Relaxed point defects in CaZnSe2Ba4O12 (R-3m)

Each is one defect in a periodic cell, named by the atoms that it adds and removes. Nearby atoms may have rearranged, and its site needn't be the most stable one. Unless it was free, the lattice is the bulk crystal's, which may come from another functional.

O in place of one Se atom (Ba12Ca3O37Se5Zn3, charge -4), loosely relaxed in r2SCAN:
60
Lattice="-8.5731 -4.9497 0 -8.5731 4.9497 0 -2.8577 -1.6499 -9.3662" pbc="T T T"
Ca -14.286 -1.724 -9.344
Ca -19.927 -1.607 -9.299
Ca -8.664 -1.595 -9.336
Ba -5.704 -3.252 -8.196
O -9.786 -5.638 -8.081
Ba -11.437 -3.317 -8.146
O -12.704 -0.79 -8.057
O -15.813 -0.663 -8.073
O -4.476 -0.706 -8.081
O -11.425 1.452 -8.057
Ba -8.59 1.678 -8.147
O -14.355 -3.468 -8.044
O -8.514 -3.438 -8.037
O -10.208 -0.778 -8.037
O -7.045 -0.68 -8.049
Se -8.534 -4.915 -7.028
Se -11.452 -0.009 -7.027
Se -5.745 0.009 -7.027
O -13.075 -4.176 -5.996
O -9.789 -4.178 -5.99
O -17.069 -1.431 -6.01
O -5.775 -1.443 -5.995
O -12.723 0.676 -5.991
O -10.162 0.668 -5.986
O -7.172 -4.132 -5.933
O -11.444 -1.625 -5.925
O -7.122 0.818 -5.933
Ba -14.288 -1.643 -5.786
Ba -8.578 -1.65 -5.786
Ba -11.423 3.298 -5.535
Zn -5.862 -3.382 -4.695
Zn -11.437 -3.131 -4.683
Zn -8.418 1.548 -4.684
O -2.859 0.241 -3.725
O -13.065 2.34 -3.726
O -9.776 2.336 -3.728
Ba -11.425 0.183 -3.571
Ba -17.32 -0.118 -3.532
Ba -5.54 -0.105 -3.532
O -9.881 -2.362 -3.412
O -7.322 -2.433 -3.395
O -12.979 -2.331 -3.387
O -14.335 -0.162 -3.416
O -8.533 -0.185 -3.403
O -6.962 2.527 -3.403
Se -8.593 -1.662 -2.359
Se -14.285 -1.621 -2.359
Ba -11.457 -3.493 -1.37
Ba -5.619 -3.188 -1.369
Ba -8.607 1.692 -1.367
O -11.355 3.161 -1.443
O -8.614 -3.133 -1.303
O -15.561 -0.901 -1.305
O -13.025 -0.856 -1.304
O -9.87 -0.922 -1.314
O -7.346 -0.939 -1.277
O -4.433 -0.787 -1.275
O -11.325 1.679 -1.284
O -5.706 1.882 -1.281
O -9.884 4.033 -1.235

O in place of one Se atom (Ba12Ca3O37Se5Zn3, charge -1, atomic moments summing to 0.9 μB), loosely relaxed in r2SCAN:
60
Lattice="-8.5731 -4.9497 0 -8.5731 4.9497 0 -2.8577 -1.6499 -9.3662" pbc="T T T"
Ca -11.403 -6.582 -9.304
Ca -14.292 -1.672 -9.343
Ca -8.595 -1.64 -9.344
O -9.816 -5.666 -8.089
O -14.337 -3.465 -8.076
O -8.522 -3.462 -8.055
Ba -11.438 -3.315 -8.15
O -12.699 -0.777 -8.062
O -10.17 -0.783 -8.078
O -15.834 -0.698 -8.053
O -7.023 -0.709 -8.059
O -4.472 -0.726 -8.082
O -11.437 1.443 -8.084
Ba -8.589 1.655 -8.148
Ba -5.699 -3.29 -7.972
Se -8.558 -4.939 -7.027
Se -11.425 -0.022 -7.036
Se -5.732 0.018 -7.034
O -13.048 -4.175 -6.002
O -9.823 -4.19 -5.997
O -17.117 -1.459 -5.996
O -5.759 -1.438 -5.976
O -12.7 0.682 -5.979
O -10.142 0.688 -6.004
O -7.205 -4.157 -5.888
O -11.425 -1.593 -5.934
O -7.092 0.805 -5.931
Ba -14.287 -1.656 -5.801
Ba -8.58 -1.645 -5.801
Ba -11.447 3.288 -5.613
Zn -5.866 -3.382 -4.657
Zn -11.422 -3.155 -4.713
Zn -8.439 1.585 -4.711
O -4.498 -2.597 -3.65
Ba -8.706 -5.022 -3.58
Ba -5.572 -0.077 -3.577
Ba -11.43 0.168 -3.575
O -2.871 0.253 -3.637
O -9.788 2.337 -3.643
O -7.329 -2.432 -3.417
O -12.957 -2.333 -3.422
O -9.894 -2.328 -3.42
O -14.338 -0.172 -3.42
O -8.513 -0.157 -3.425
O -6.957 2.505 -3.419
Se -14.288 -1.652 -2.377
Se -8.582 -1.649 -2.378
O -2.85 -1.644 -1.735
Ba -11.435 -3.253 -1.31
Ba -5.738 -3.31 -1.321
O -8.621 -3.136 -1.32
O -7.269 -0.952 -1.318
O -15.598 -0.942 -1.322
O -13.033 -0.863 -1.314
O -9.835 -0.869 -1.316
Ba -8.534 1.624 -1.312
O -5.669 1.82 -1.317
O -4.012 -0.971 -1.179
O -1.684 -0.971 -1.186
O -11.42 1.964 -1.18

O in place of one Se atom (Ba12Ca3O37Se5Zn3, charge -3, atomic moments summing to 0.9 μB), loosely relaxed in r2SCAN:
60
Lattice="-8.5731 -4.9497 0 -8.5731 4.9497 0 -2.8577 -1.6499 -9.3662" pbc="T T T"
Ca -14.286 -1.677 -9.363
Ca -19.975 -1.636 -9.313
Ca -8.656 -1.598 -9.322
O -9.82 -5.657 -8.094
O -14.354 -3.451 -8.061
Ba -11.447 -3.332 -8.144
Ba -5.74 -3.247 -8.108
O -10.216 -0.782 -8.056
O -15.831 -0.665 -8.083
O -4.496 -0.715 -8.102
O -11.454 1.442 -8.082
Ba -8.601 1.684 -8.149
O -8.546 -3.44 -8.032
O -12.722 -0.789 -8.049
O -7.064 -0.674 -8.029
Se -8.56 -4.924 -7.036
Se -11.457 -0.013 -7.033
Se -5.748 0.019 -7.03
O -13.062 -4.176 -6.008
O -9.81 -4.189 -5.99
O -17.079 -1.443 -6.024
O -5.773 -1.436 -5.987
O -12.726 0.683 -5.988
O -10.163 0.678 -6.008
O -7.192 -4.14 -5.916
O -11.442 -1.609 -5.92
O -7.094 0.819 -5.928
Ba -8.586 -1.651 -5.776
Ba -14.288 -1.644 -5.783
Ba -11.417 3.296 -5.554
Zn -5.847 -3.376 -4.674
Zn -11.431 -3.145 -4.688
Zn -8.399 1.542 -4.695
O -2.851 0.255 -3.675
O -13.063 2.339 -3.672
O -9.732 2.316 -3.71
Ba -17.306 -0.11 -3.57
Ba -11.413 0.186 -3.572
Ba -5.519 -0.106 -3.517
O -7.325 -2.459 -3.396
O -12.97 -2.308 -3.392
O -9.884 -2.35 -3.414
O -14.354 -0.158 -3.412
O -8.503 -0.198 -3.406
O -6.948 2.517 -3.41
Se -8.585 -1.673 -2.369
Se -14.289 -1.622 -2.371
O -11.175 3.169 -1.814
Ba -8.524 1.618 -1.366
Ba -11.477 -3.379 -1.347
O -8.637 -3.155 -1.308
Ba -5.654 -3.214 -1.344
O -7.315 -0.967 -1.28
O -15.597 -0.917 -1.314
O -9.856 -0.903 -1.314
O -13.039 -0.832 -1.302
O -5.691 1.873 -1.285
O -11.277 1.888 -1.186
O -10.126 3.901 -1.184
O -4.286 -0.81 -1.11

Ba in place of one O atom (Ba13Ca3O35Se6Zn3, charge +2), loosely relaxed in r2SCAN:
60
Lattice="-8.5731 -4.9497 0 -8.5731 4.9497 0 -2.8577 -1.6499 -9.3662" pbc="T T T"
Ba -11.499 -3.258 -8.414
O -15.914 -0.724 -8.178
O -9.95 -5.658 -8.118
O -8.644 -3.415 -8.135
Ba -5.688 -3.284 -8.125
O -10.159 -0.775 -8.087
O -6.95 -0.703 -8.063
O -4.406 -0.709 -8.074
Ba -8.583 1.6 -8.113
O -14.231 -3.446 -8.027
O -12.712 -0.809 -8.036
O -11.459 1.419 -8.041
Se -8.61 -4.931 -7.307
Se -11.426 -0.071 -7.043
Se -5.662 0.023 -7.041
O -12.8 -4.221 -5.988
O -11.296 -1.665 -6.016
O -5.622 -1.444 -5.975
O -10.139 0.633 -5.971
Ba -14.796 -1.394 -5.872
O -12.71 0.562 -5.925
O -6.871 0.799 -5.931
Ba -8.338 -1.461 -5.832
Ba -11.495 2.966 -5.801
O -7.141 -3.956 -5.702
O -17.315 -1.743 -5.667
Ba -10.33 -3.96 -5.21
Zn -12.647 -2.567 -5.08
Zn -5.709 -3.282 -4.617
Zn -8.627 1.609 -4.601
O -9.749 -2.382 -3.451
O -8.51 -0.081 -3.483
Ba -11.378 -0.037 -3.526
Ba -5.657 -0.033 -3.536
O -12.774 2.435 -3.474
O -7.204 -2.362 -3.422
O -2.804 -0.292 -3.415
O -14.213 -0.228 -3.387
O -10.14 2.442 -3.363
O -6.916 2.512 -3.361
O -12.893 -2.467 -3.286
Ba -16.885 -0.182 -3.279
Se -8.5 -1.652 -2.402
Se -14.239 -1.678 -2.278
Se -11.403 3.223 -2.339
O -9.802 -0.922 -1.381
O -7.266 -0.891 -1.351
Ba -11.374 -3.353 -1.258
O -8.52 -3.13 -1.348
O -4.113 -0.967 -1.348
O -12.974 -0.948 -1.278
Ba -14.252 1.646 -1.314
O -11.458 1.78 -1.302
O -5.659 1.826 -1.271
O -10.141 3.962 -1.295
O -15.506 -0.941 -1.231
Ba -8.543 1.611 -1.208
Ca -5.666 0.031 -0.051
Ca -11.392 -0.038 -0.047
Ca -8.609 4.899 0.001

Ba in place of one O atom (Ba13Ca3O35Se6Zn3, charge +4), loosely relaxed in r2SCAN:
60
Lattice="-8.5731 -4.9497 0 -8.5731 4.9497 0 -2.8577 -1.6499 -9.3662" pbc="T T T"
Ca -11.401 3.293 -9.337
Ba -11.538 -3.263 -8.477
O -15.827 -0.839 -8.172
Ba -8.571 1.545 -8.154
Ba -14.243 1.634 -8.191
O -14.297 -3.527 -8.075
O -6.986 -0.777 -8.053
O -4.436 -0.788 -8.062
O -12.71 -0.818 -8.025
O -10.174 -0.82 -8.04
O -11.452 1.396 -8.048
O -8.656 -3.545 -7.933
O -9.934 -5.595 -7.827
Se -16.945 -0.15 -7.15
Se -11.434 -0.078 -7.028
Se -5.703 -0.044 -7.04
O -13.028 -4.288 -5.996
O -11.395 -1.656 -5.966
O -5.72 -1.607 -5.951
O -7.423 -4.237 -5.933
Ba -8.429 -1.507 -5.859
O -17.209 -1.433 -5.927
O -12.785 0.607 -5.898
O -10.168 0.661 -5.936
O -7.05 0.756 -5.935
Ba -11.594 2.927 -5.855
Ba -14.274 -1.743 -5.821
Ba -10.64 -4.106 -5.495
Zn -14.321 1.615 -4.673
Zn -8.456 1.643 -4.611
Zn -11.541 -2.029 -4.077
O -9.789 -2.506 -3.561
Ba -5.679 -0.038 -3.577
O -7.233 -2.44 -3.489
O -14.234 -0.157 -3.468
O -8.562 -0.17 -3.493
O -10.034 2.575 -3.478
O -13.125 -2.551 -3.409
O -4.159 -2.384 -3.411
O -2.813 -0.189 -3.397
Ba -16.97 -0.098 -3.37
Ba -11.351 0.419 -3.449
O -7.047 2.551 -3.376
Se -8.515 -1.655 -2.439
Se -14.286 -1.649 -2.322
Se -2.815 -1.599 -2.331
O -9.858 -0.962 -1.471
O -8.55 -3.126 -1.391
O -12.95 -0.934 -1.408
O -7.285 -0.921 -1.383
O -15.501 -0.862 -1.276
O -4.091 -0.915 -1.3
Ba -14.254 1.666 -1.306
O -11.377 1.862 -1.309
O -5.727 1.856 -1.276
O -10.104 4.036 -1.31
Ba -11.432 -3.371 -1.172
Ba -8.53 1.649 -1.215
Ca -11.379 -0.068 -0.086
Ca -5.708 -0.031 -0.024

Ba in place of one O atom (Ba13Ca3O35Se6Zn3, charge +3, atomic moments summing to 0.9 μB), loosely relaxed in r2SCAN:
60
Lattice="-8.5731 -4.9497 0 -8.5731 4.9497 0 -2.8577 -1.6499 -9.3662" pbc="T T T"
Ca -11.444 3.274 -9.343
Ba -11.495 -3.263 -8.41
Ba -5.678 -3.268 -8.181
O -15.888 -0.728 -8.173
O -10.174 -0.769 -8.064
O -6.97 -0.694 -8.052
O -4.423 -0.709 -8.056
Ba -8.59 1.586 -8.147
O -9.941 -5.631 -8.004
O -14.248 -3.44 -8.006
O -8.666 -3.43 -8.019
O -12.731 -0.798 -8.01
O -11.475 1.428 -8.034
Se -17.101 -0.023 -7.228
Se -11.443 -0.05 -7.037
Se -5.686 0.022 -7.034
O -12.839 -4.229 -5.97
O -11.33 -1.631 -5.985
O -5.663 -1.47 -5.959
O -10.153 0.675 -5.951
Ba -14.716 -1.43 -5.91
O -12.766 0.603 -5.902
O -6.912 0.821 -5.908
O -7.299 -4.053 -5.817
O -17.294 -1.583 -5.792
Ba -8.375 -1.424 -5.834
Ba -11.532 2.992 -5.8
Ba -10.34 -3.961 -5.231
Zn -12.623 -2.603 -5.031
Zn -5.733 -3.301 -4.661
Zn -8.589 1.65 -4.607
O -9.728 -2.409 -3.458
O -7.169 -2.421 -3.46
O -8.491 -0.126 -3.469
Ba -5.66 -0.055 -3.526
Ba -11.363 -0.023 -3.525
O -2.784 -0.285 -3.414
O -14.221 -0.217 -3.421
O -12.723 2.451 -3.447
O -10.072 2.451 -3.412
O -6.935 2.511 -3.403
O -12.907 -2.467 -3.261
Ba -16.904 -0.165 -3.272
Se -8.485 -1.669 -2.412
Se -11.384 3.222 -2.355
Se -14.253 -1.676 -2.289
O -8.494 -3.144 -1.352
O -9.784 -0.945 -1.382
O -7.237 -0.929 -1.363
Ba -11.366 -3.357 -1.257
O -4.085 -0.972 -1.329
O -12.994 -0.94 -1.285
Ba -14.233 1.644 -1.319
O -11.405 1.774 -1.323
O -5.69 1.822 -1.279
O -10.112 3.96 -1.304
O -15.517 -0.935 -1.245
Ba -8.538 1.598 -1.221
Ca -11.376 -0.054 -0.07
Ca -5.672 0.005 -0.038

Ca in place of one O atom (Ba12Ca4O35Se6Zn3, charge +2), loosely relaxed in r2SCAN:
60
Lattice="-8.5731 -4.9497 0 -8.5731 4.9497 0 -2.8577 -1.6499 -9.3662" pbc="T T T"
Ba -11.502 -3.24 -8.433
O -9.882 -5.681 -8.073
O -12.681 -0.749 -8.09
O -10.116 -0.716 -8.127
O -6.915 -0.707 -8.06
O -4.38 -0.708 -8.106
O -11.422 1.46 -8.074
Ba -14.249 1.647 -8.09
Ba -8.55 1.649 -8.107
O -14.195 -3.458 -8.048
O -15.875 -0.643 -8.019
O -8.752 -3.36 -7.873
Se -17.166 -0.022 -7.053
Se -11.375 -0.029 -7.06
Se -5.603 0.007 -7.061
O -12.584 -4.158 -6.058
O -11.324 -1.538 -6.052
O -5.537 -1.43 -5.962
O -12.675 0.694 -5.963
O -10.074 0.705 -5.993
Ba -8.265 -1.406 -5.874
O -6.735 0.785 -5.904
Ba -11.386 3.113 -5.851
O -7.101 -3.992 -5.755
O -17.098 -1.799 -5.797
Ba -14.305 -1.58 -5.821
Ca -10.393 -3.387 -5.474
Zn -14.194 1.569 -4.683
Zn -8.588 1.646 -4.63
Zn -12.528 -3.792 -4.237
O -9.814 -2.423 -3.563
O -2.728 -0.126 -3.585
Ba -11.41 -0.035 -3.614
O -4.205 -2.41 -3.495
Ba -16.99 -0.128 -3.532
O -8.596 -0.086 -3.501
O -7.289 -2.409 -3.434
O -12.91 -2.265 -3.362
Ba -5.997 -0.215 -3.416
O -14.276 -0.148 -3.354
O -10.17 2.509 -3.417
O -6.93 2.508 -3.412
Se -8.612 -1.706 -2.428
Se -11.44 3.245 -2.382
Se -14.296 -1.656 -2.301
O -8.619 -3.155 -1.398
O -9.902 -0.957 -1.44
O -4.149 -0.878 -1.446
O -1.622 -0.932 -1.367
O -15.588 -0.96 -1.298
O -7.355 -0.928 -1.339
Ba -14.306 1.619 -1.25
O -11.506 1.825 -1.33
O -5.671 1.793 -1.34
Ba -11.41 -3.321 -1.225
O -13.048 -0.922 -1.248
Ba -8.582 1.645 -1.221
Ca -11.437 0.008 -0.03
Ca -5.682 0.001 -0.007
Ca -8.587 4.914 -0.035

Ca in place of one O atom (Ba12Ca4O35Se6Zn3, charge +4), loosely relaxed in r2SCAN:
60
Lattice="-8.5731 -4.9497 0 -8.5731 4.9497 0 -2.8577 -1.6499 -9.3662" pbc="T T T"
Ca -19.974 -1.654 -9.349
Ba -11.555 -3.214 -8.54
O -15.854 -0.684 -8.201
Ba -8.546 1.598 -8.162
Ba -14.199 1.672 -8.157
O -12.679 -0.713 -8.099
O -10.106 -0.714 -8.095
O -14.187 -3.446 -8.007
O -6.905 -0.7 -8.037
O -4.345 -0.674 -8.02
O -11.395 1.486 -8.044
O -9.955 -5.5 -7.755
O -8.771 -3.42 -7.759
Se -16.957 -0.101 -7.094
Se -11.385 0 -7.066
Se -5.614 0.024 -6.991
O -17.117 -1.451 -5.964
O -11.354 -1.449 -6.044
O -7.411 -4.196 -5.902
O -12.619 -4.101 -5.867
Ca -10.44 -3.424 -5.895
Ba -8.326 -1.38 -5.855
O -5.595 -1.443 -5.929
O -12.753 0.75 -5.948
O -10.033 0.795 -5.946
O -6.833 0.816 -5.906
Ba -14.189 -1.672 -5.813
Ba -11.472 3.137 -5.78
Zn -14.165 1.544 -4.613
Zn -8.626 1.693 -4.609
Zn -11.867 -3.511 -3.881
O -9.988 -2.647 -3.776
Ba -11.411 -0.055 -3.612
O -7.291 -2.457 -3.536
O -13.095 -2.258 -3.467
O -2.768 -0.293 -3.491
O -8.604 -0.222 -3.495
Ba -17.09 -0.099 -3.451
Ba -5.802 -0.082 -3.525
O -14.362 -0.119 -3.398
O -12.76 2.479 -3.418
O -10.114 2.463 -3.41
O -7.079 2.508 -3.431
Se -8.553 -1.712 -2.47
Se -14.336 -1.651 -2.326
Se -11.417 3.227 -2.337
O -8.608 -3.18 -1.452
O -9.912 -1.051 -1.509
O -7.321 -0.974 -1.4
O -4.123 -0.924 -1.361
O -5.694 1.793 -1.364
O -15.584 -0.949 -1.275
O -13.047 -0.934 -1.315
Ba -14.276 1.63 -1.312
O -11.443 1.799 -1.313
O -10.157 4 -1.306
Ba -8.565 1.638 -1.24
Ba -11.426 -3.353 -1.033
Ca -11.405 -0.024 -0.097
Ca -5.694 -0.031 -0.014

Ca in place of one O atom (Ba12Ca4O35Se6Zn3, charge -2), loosely relaxed in r2SCAN:
60
Lattice="-8.5731 -4.9497 0 -8.5731 4.9497 0 -2.8577 -1.6499 -9.3662" pbc="T T T"
Ca -19.92 -1.653 -9.362
Ca -16.464 -1.34 -9.082
O -4.41 -0.659 -8.194
O -8.571 -3.409 -8.085
Ba -5.708 -3.288 -8.149
O -6.996 -0.752 -8.127
O -11.458 1.418 -8.053
Ba -11.294 -3.379 -8.024
O -15.042 -2.607 -8.019
O -18.423 -0.82 -8.03
O -12.688 -0.789 -7.99
O -10.202 -0.827 -8.025
Ba -8.716 1.305 -7.807
Se -5.704 -0.074 -7.078
Se -11.478 -0.048 -6.961
Se -17.059 0.014 -6.875
O -5.654 -1.458 -6.038
O -12.763 0.7 -5.971
O -9.727 -4.205 -5.896
O -11.431 -1.521 -5.902
O -10.231 0.69 -5.897
O -12.606 -4.102 -5.773
Ba -14.272 -1.775 -5.763
O -17.12 -1.555 -5.794
Ba -8.573 -1.642 -5.809
O -15.658 0.847 -5.807
O -7.285 0.75 -5.651
Ba -11.367 3.311 -5.735
Zn -14.242 1.616 -4.848
Zn -11.404 -3.215 -4.608
Zn -8.539 1.683 -4.609
O -4.434 -2.454 -3.773
Ba -5.681 0.059 -3.696
O -7.374 -2.362 -3.594
Ba -11.451 0.123 -3.566
O -9.954 -2.455 -3.469
Ba -17.061 -0.065 -3.544
O -12.981 -2.473 -3.397
O -14.23 -0.187 -3.408
O -8.673 -0.196 -3.416
O -2.687 -0.12 -3.389
O -9.851 2.35 -3.437
O -6.974 2.601 -3.247
Se -8.581 -1.677 -2.465
Se -14.184 -1.631 -2.325
Se -2.824 -1.486 -2.279
Ba -5.774 -2.971 -1.734
O -8.51 -3.168 -1.432
O -9.761 -1.055 -1.355
O -12.812 -0.942 -1.416
O -7.28 -0.889 -1.43
O -4.142 -0.675 -1.381
Ba -8.473 1.663 -1.271
Ba -11.429 -3.263 -1.231
O -15.305 -0.769 -1.155
O -5.672 1.891 -1.223
O -10.108 4.004 -1.195
O -12.064 1.696 -0.604
Ca -11.012 -0.052 -0.106
Ca -5.752 -0.013 -0.031

Ca in place of one O atom (Ba12Ca4O35Se6Zn3, charge +3, atomic moments summing to 0.8 μB), loosely relaxed in r2SCAN:
60
Lattice="-8.5731 -4.9497 0 -8.5731 4.9497 0 -2.8577 -1.6499 -9.3662" pbc="T T T"
Ca -8.548 -1.674 -9.362
Ba -11.511 -3.252 -8.447
Ba -8.548 1.636 -8.164
O -12.67 -0.738 -8.082
O -10.103 -0.694 -8.106
O -6.926 -0.71 -8.059
O -4.384 -0.702 -8.082
O -15.844 -0.616 -8.076
O -11.421 1.474 -8.06
Ba -14.225 1.663 -8.14
O -9.859 -5.674 -7.977
O -14.212 -3.458 -8.043
O -8.842 -3.363 -7.71
Se -11.374 -0.006 -7.058
Se -5.627 0.011 -7.053
Se -17.062 -0.076 -7.006
O -12.626 -4.136 -6.03
O -11.316 -1.49 -6.035
O -10.054 0.77 -5.969
O -17.074 -1.627 -5.884
Ba -8.299 -1.365 -5.861
O -5.574 -1.435 -5.949
O -12.708 0.726 -5.95
O -6.786 0.807 -5.904
O -7.233 -4.121 -5.82
Ba -14.224 -1.618 -5.833
Ba -11.434 3.131 -5.838
Ca -10.391 -3.376 -5.542
Zn -14.241 1.537 -4.681
Zn -8.599 1.702 -4.633
Zn -12.48 -3.816 -4.186
O -9.8 -2.454 -3.583
O -2.699 -0.146 -3.564
Ba -11.403 -0.029 -3.605
O -7.256 -2.448 -3.471
O -4.173 -2.404 -3.479
Ba -17.026 -0.108 -3.464
O -8.59 -0.128 -3.477
O -12.94 -2.259 -3.398
Ba -5.996 -0.216 -3.423
O -14.296 -0.137 -3.383
O -10.126 2.507 -3.432
O -6.97 2.503 -3.448
Se -8.605 -1.72 -2.445
Se -11.425 3.239 -2.379
Se -14.305 -1.661 -2.325
O -8.602 -3.172 -1.409
O -9.895 -0.988 -1.444
O -4.133 -0.889 -1.426
O -5.684 1.781 -1.369
O -10.176 4.006 -1.353
O -15.587 -0.968 -1.305
O -7.339 -0.965 -1.346
O -13.054 -0.929 -1.278
Ba -14.289 1.614 -1.268
O -11.473 1.814 -1.34
Ba -11.412 -3.324 -1.216
Ba -8.575 1.63 -1.228
Ca -11.421 -0.004 -0.052
Ca -8.563 4.932 -0.011

Ca in place of one O atom (Ba12Ca4O35Se6Zn3, charge -1, atomic moments summing to 0.9 μB), loosely relaxed in r2SCAN:
60
Lattice="-8.5731 -4.9497 0 -8.5731 4.9497 0 -2.8577 -1.6499 -9.3662" pbc="T T T"
Ca -19.91 -1.648 -9.351
Ca -16.446 -1.305 -9.092
O -4.402 -0.665 -8.182
Ba -14.231 1.659 -8.166
O -8.511 -3.524 -8.077
O -6.994 -0.779 -8.127
O -11.439 1.411 -8.065
Ba -11.353 -3.362 -8.021
O -15.053 -2.532 -8.002
O -10.185 -0.859 -8.021
O -18.396 -0.789 -7.981
O -12.674 -0.797 -7.995
Ba -8.704 1.298 -7.86
Se -5.701 -0.088 -7.083
Se -11.469 -0.051 -6.966
Se -8.572 -4.896 -6.811
O -5.677 -1.47 -6.035
O -12.764 0.706 -5.981
O -9.776 -4.151 -5.853
O -11.429 -1.511 -5.891
O -10.225 0.699 -5.913
O -15.683 0.797 -5.885
O -12.625 -4.102 -5.777
Ba -8.588 -1.608 -5.79
O -17.087 -1.502 -5.84
Ba -14.247 -1.794 -5.735
O -7.289 0.778 -5.665
Ba -11.405 3.294 -5.72
Zn -14.256 1.59 -4.869
Zn -11.428 -3.208 -4.591
Zn -8.536 1.655 -4.606
O -4.439 -2.464 -3.791
Ba -5.685 0.059 -3.681
O -7.379 -2.385 -3.615
Ba -11.442 0.138 -3.559
O -9.952 -2.451 -3.458
Ba -17.078 -0.057 -3.498
O -9.832 2.394 -3.509
O -12.976 -2.468 -3.374
O -14.239 -0.189 -3.415
O -8.659 -0.204 -3.419
O -2.7 -0.112 -3.386
O -6.982 2.608 -3.24
Se -8.579 -1.689 -2.461
Se -14.191 -1.635 -2.314
Se -2.83 -1.479 -2.274
Ba -5.76 -2.981 -1.771
O -8.499 -3.175 -1.424
O -9.75 -1.051 -1.35
O -12.821 -0.937 -1.41
O -7.268 -0.905 -1.432
O -4.135 -0.695 -1.368
Ba -8.484 1.658 -1.268
Ba -11.424 -3.264 -1.23
O -15.312 -0.756 -1.152
O -5.685 1.88 -1.21
O -10.097 4.01 -1.201
O -12.024 1.698 -0.627
Ca -11.012 -0.053 -0.113
Ca -5.751 -0.04 -0.035

Zn in place of one O atom (Ba12Ca3O35Se6Zn4, charge +2), loosely relaxed in r2SCAN:
60
Lattice="-8.5731 -4.9497 0 -8.5731 4.9497 0 -2.8577 -1.6499 -9.3662" pbc="T T T"
Ba -11.522 -3.218 -8.176
Ba -8.602 1.72 -8.165
O -9.955 -5.621 -8.071
Ba -5.75 -3.258 -8.119
O -12.761 -0.694 -8.093
O -10.199 -0.663 -8.136
O -4.417 -0.664 -8.067
O -6.957 -0.646 -8.118
O -11.48 1.509 -8.054
O -14.249 -3.421 -8.024
O -8.668 -3.387 -8.035
O -15.931 -0.679 -8.022
Se -8.659 -4.921 -7.141
Se -11.487 0.029 -7.052
Se -5.677 0.046 -7.036
Ba -8.608 -1.227 -6.123
O -11.419 -1.486 -6.036
O -5.703 -1.416 -5.988
O -12.731 0.753 -5.969
O -10.165 0.805 -5.988
O -6.954 0.83 -5.963
O -12.834 -4.152 -5.939
Ba -14.4 -1.592 -5.783
Ba -11.418 3.262 -5.81
O -6.955 -3.964 -5.707
O -17.22 -1.717 -5.747
Zn -11.655 -3.163 -4.747
Zn -8.589 1.634 -4.703
Zn -14.039 1.672 -4.739
Zn -8.24 -3.308 -4.619
O -9.926 -2.851 -4.003
Ba -11.474 -0.055 -3.583
Ba -5.678 0.013 -3.603
O -8.667 -0.207 -3.464
O -12.975 -2.426 -3.425
O -7.253 -2.269 -3.353
O -2.882 -0.318 -3.414
O -14.386 -0.238 -3.382
O -12.835 2.422 -3.444
O -10.224 2.369 -3.357
O -7.023 2.405 -3.375
Ba -17.258 -0.524 -3.314
Se -14.298 -1.695 -2.338
Se -8.506 -1.546 -2.281
Se -11.52 3.203 -2.339
O -8.642 -3.103 -1.458
O -9.937 -0.993 -1.441
O -4.224 -0.996 -1.355
Ba -11.459 -3.359 -1.296
O -15.6 -0.997 -1.261
O -13.037 -0.939 -1.306
Ba -14.332 1.585 -1.29
O -11.558 1.764 -1.304
O -5.684 1.806 -1.322
O -10.244 3.935 -1.256
O -7.356 -0.845 -1.248
Ba -8.615 1.634 -1.145
Ca -11.482 -0.009 -0.008
Ca -5.686 0.034 -0.046
Ca -0.07 0 -0.01

Zn in place of one O atom (Ba12Ca3O35Se6Zn4, charge +4), loosely relaxed in r2SCAN:
60
Lattice="-8.5731 -4.9497 0 -8.5731 4.9497 0 -2.8577 -1.6499 -9.3662" pbc="T T T"
Ca -8.518 -1.652 -9.283
Ba -11.618 -3.276 -8.423
O -15.841 -0.515 -8.184
Ba -8.539 1.614 -8.162
Ba -14.149 1.701 -8.151
O -12.666 -0.688 -8.105
O -4.375 -0.684 -8.06
O -9.799 -5.624 -7.961
O -14.247 -3.45 -8.041
O -10.095 -0.729 -8.022
O -6.915 -0.715 -8.007
O -11.349 1.503 -8.038
O -9.108 -3.38 -7.372
Se -11.379 0.027 -7.056
Se -16.993 -0.082 -7.038
Se -5.612 0.036 -7.002
O -12.721 -4.114 -5.998
O -11.452 -1.428 -6.011
O -12.692 0.783 -5.96
O -7.286 -4.188 -5.948
Zn -10.339 -2.958 -5.917
O -17.163 -1.391 -5.919
O -5.562 -1.435 -5.904
O -10.011 0.789 -5.905
O -6.817 0.856 -5.888
Ba -14.222 -1.643 -5.802
Ba -11.43 3.219 -5.787
Ba -8.192 -1.33 -5.742
Zn -14.101 1.521 -4.66
Zn -8.636 1.727 -4.585
Zn -11.921 -3.6 -4.285
O -10.154 -2.881 -4.074
Ba -11.403 -0.087 -3.597
Ba -5.759 -0.067 -3.463
Ba -17.142 -0.035 -3.488
O -13.061 -2.377 -3.412
O -7.308 -2.401 -3.423
O -2.898 -0.291 -3.382
O -14.334 -0.156 -3.444
O -8.561 -0.211 -3.379
O -12.781 2.441 -3.425
O -10.127 2.487 -3.427
O -7.08 2.488 -3.45
Se -14.334 -1.679 -2.345
Se -8.413 -1.61 -2.291
Se -11.445 3.214 -2.325
O -9.881 -1.052 -1.488
O -8.608 -3.136 -1.435
O -4.161 -1.014 -1.273
O -15.588 -0.943 -1.322
O -13.045 -0.947 -1.326
Ba -14.25 1.561 -1.32
O -11.422 1.76 -1.337
O -5.739 1.788 -1.323
O -10.17 3.99 -1.303
Ba -11.461 -3.369 -1.19
O -7.249 -0.932 -1.236
Ba -8.569 1.686 -1.207
Ca -11.422 -0.015 -0.06
Ca -17.112 0.001 0
